Relaxed surfaces of ZrTa2GaC2 (P63/mmc)

Miller indices refer to the conventional cell with roughly a = 3.2 Å, c = 19.1 Å. A slab's termination, or an adsorbate's site, needn't be the most stable one. Unless it was free, the lattice is the bulk crystal's, which may come from another functional.

A (10-10) slab (16 C, 8 Ga, 16 Ta and 8 Zr atoms), relaxed in r2SCAN:
48
Lattice="3.1797 0 0 0 18.9516 0 0 0 28.7686" pbc="T T F"
Ga 0 4.738 7.694
Ta 1.59 2.72 8.726
Ta 1.59 6.755 8.726
C 0 1.405 9.235
C 0 8.071 9.235
Zr 1.59 0.04 10.237
Zr 1.59 9.436 10.237
Ga 1.59 4.738 10.486
C 0 10.992 11.131
C 0 17.436 11.131
Ta 0 2.558 11.232
Ta 0 6.918 11.232
C 1.59 1.385 12.093
C 1.59 8.091 12.093
Ta 1.59 11.998 12.093
Ta 1.59 16.429 12.093
Ga 0 14.214 12.942
Zr 0 0.013 13.03
Ga 0 4.738 12.99
Zr 0 9.463 13.03
Ta 1.59 2.607 13.921
Ta 1.59 6.868 13.921
C 1.59 10.926 13.907
C 1.59 17.501 13.907
Ta 0 12.083 14.848
Ta 0 16.344 14.848
C 0 1.45 14.861
C 0 8.026 14.861
Zr 1.59 9.489 15.739
Zr 1.59 18.938 15.739
Ga 1.59 4.738 15.827
Ga 1.59 14.214 15.779
Ta 0 2.523 16.675
Ta 0 6.953 16.675
C 0 10.861 16.676
C 0 17.567 16.676
Ta 1.59 12.034 17.537
Ta 1.59 16.394 17.537
C 1.59 1.516 17.638
C 1.59 7.96 17.638
Ga 0 14.214 18.283
Zr 0 9.515 18.532
Zr 0 18.912 18.532
C 1.59 10.881 19.534
C 1.59 17.547 19.534
Ta 0 12.196 20.043
Ta 0 16.231 20.043
Ga 1.59 14.214 21.075

A (0001) slab (4 C, 2 Ga, 4 Ta and 2 Zr atoms), relaxed in r2SCAN with the first 5 atoms held:
12
Lattice="3.1797 0 0 -1.5899 2.7537 0 0 0 31.8185" pbc="T T F"
Zr 0 0 12.238
C 1.59 0.918 13.692
Ta 0 1.836 14.843
Ga 0 0 16.976
Ta 0 1.836 19.109
Ga 0 0 7.488
Ta 1.59 0.918 9.625
C 0 1.836 10.781
C 1.59 0.918 20.243
Zr 0 0 21.687
C 0 1.836 23.212
Ta 1.59 0.918 24.258

A (10-11) slab (16 C, 8 Ga, 16 Ta and 8 Zr atoms), relaxed in r2SCAN with the first 24 atoms held:
48
Lattice="3.1797 0 0 1.5899 19.1506 0 0 0 28.773" pbc="T T F"
C 3.18 10.288 12.024
Zr 1.59 18.359 12.269
C 1.59 7.278 12.514
Ga 3.18 3.897 12.95
C 3.18 16.788 12.968
Ta 1.59 11.295 13.098
Ta 1.59 1.654 13.552
Zr 3.18 8.585 13.631
Ta 1.59 15.517 13.711
Ta 1.59 5.876 14.165
C 3.18 0.383 14.295
Ga 3.18 13.274 14.313
C 1.59 9.892 14.749
Zr 3.18 17.963 14.994
C 3.18 6.882 15.239
Ga 1.59 3.501 15.675
C 1.59 16.392 15.693
Ta 3.18 10.899 15.823
Ta 3.18 1.258 16.277
Zr 1.59 8.189 16.357
Ta 3.18 15.121 16.436
Ta 3.18 5.48 16.89
Ga 1.59 12.878 17.038
C 3.18 19.138 17.02
Ga 3.18 4.652 7.696
Ta 1.59 2.494 8.412
C 3.18 1.123 8.727
Ta 1.59 6.513 8.996
Zr 3.18 18.78 9.521
C 3.18 7.733 9.695
C 1.59 17.106 10.177
Ga 1.59 4.244 10.436
Ta 3.18 1.987 10.876
Zr 1.59 8.947 10.908
Ta 3.18 15.995 11.007
Ta 3.18 6.28 11.488
C 1.59 0.706 11.56
Ga 1.59 13.666 11.601
C 3.18 9.446 17.46
Zr 1.59 17.559 17.691
C 1.59 6.37 17.972
Ta 1.59 10.499 18.528
C 3.18 16.103 18.56
Ta 1.59 14.779 18.934
Zr 3.18 7.773 19.051
Ga 3.18 12.623 19.656
C 1.59 8.961 20.277
Ta 3.18 10.145 20.913

A (20-21) slab (32 C, 16 Ga, 32 Ta and 16 Zr atoms), relaxed in r2SCAN with the first 54 atoms held:
96
Lattice="3.1797 0 0 1.5899 38.003 0 0 0 29.7222" pbc="T T F"
C 1.59 1.118 11.84
Zr 1.59 28.153 11.963
C 3.18 17.185 12.087
C 1.59 7.668 12.315
Ga 1.59 32.879 12.306
Ta 3.18 21.234 12.381
Ta 1.59 11.716 12.61
Zr 1.59 37.604 12.65
Ta 3.18 25.489 12.69
Ta 1.59 15.971 12.919
Ga 3.18 4.326 12.993
C 3.18 29.537 12.984
C 1.59 20.02 13.213
Zr 3.18 9.052 13.336
C 3.18 36.087 13.46
Ga 3.18 13.777 13.68
C 1.59 26.57 13.689
Ta 1.59 2.132 13.754
Zr 3.18 18.503 14.023
Ta 1.59 30.618 13.983
Ta 1.59 6.387 14.063
Ta 1.59 34.873 14.292
C 1.59 10.436 14.357
Ga 3.18 23.228 14.366
C 3.18 0.918 14.586
Zr 3.18 27.954 14.71
C 1.59 16.986 14.833
C 3.18 7.468 15.062
Ta 1.59 21.034 15.127
Ga 3.18 32.679 15.053
Ta 3.18 11.517 15.356
Ta 1.59 25.289 15.436
Zr 3.18 37.404 15.396
Ga 1.59 4.127 15.739
Ta 3.18 15.772 15.665
C 1.59 29.337 15.73
C 3.18 19.82 15.959
Zr 1.59 8.852 16.083
C 1.59 35.888 16.206
Ga 1.59 13.578 16.426
C 3.18 26.37 16.435
Ta 3.18 1.933 16.5
Ta 3.18 30.419 16.729
Ta 3.18 6.188 16.81
Zr 1.59 18.303 16.769
Ta 3.18 34.673 17.038
C 3.18 10.236 17.104
Ga 1.59 23.029 17.113
C 1.59 0.719 17.333
Zr 1.59 27.754 17.456
C 3.18 16.786 17.58
C 1.59 7.269 17.808
Ga 1.59 32.479 17.799
Ta 3.18 20.835 17.874
Ga 3.18 4.733 7.682
Ta 1.59 2.632 8.555
Ta 1.59 6.682 8.855
C 3.18 1.287 8.976
Ga 3.18 23.627 9.059
C 3.18 7.951 9.475
Ta 1.59 21.5 9.9
Zr 3.18 37.864 9.883
Ta 1.59 25.605 10.202
C 3.18 20.165 10.335
Ga 1.59 4.52 10.443
Zr 1.59 9.232 10.588
C 1.59 36.227 10.648
C 3.18 26.861 10.825
Ta 3.18 2.309 11.049
Zr 1.59 18.749 11.284
Ta 3.18 6.614 11.36
C 3.18 10.754 11.587
Ta 3.18 35.175 11.551
Ga 1.59 23.421 11.764
Ta 1.59 11.308 18.057
Zr 1.59 37.195 18.115
Ta 3.18 25.145 18.17
Ta 1.59 15.607 18.374
C 3.18 29.095 18.468
C 1.59 19.736 18.748
Zr 3.18 8.704 18.829
Ga 3.18 13.402 18.984
C 3.18 35.806 19.085
C 1.59 26.091 19.197
Zr 3.18 18.087 19.516
Ta 1.59 30.221 19.456
Ta 1.59 34.513 19.554
C 1.59 9.985 19.954
Zr 3.18 27.556 20.182
C 1.59 16.66 20.433
Ga 3.18 32.42 20.436
Ta 3.18 11.251 20.567
Ta 3.18 15.314 20.861
C 1.59 28.825 21.318
Ga 1.59 13.209 21.729
Ta 3.18 30.052 21.865
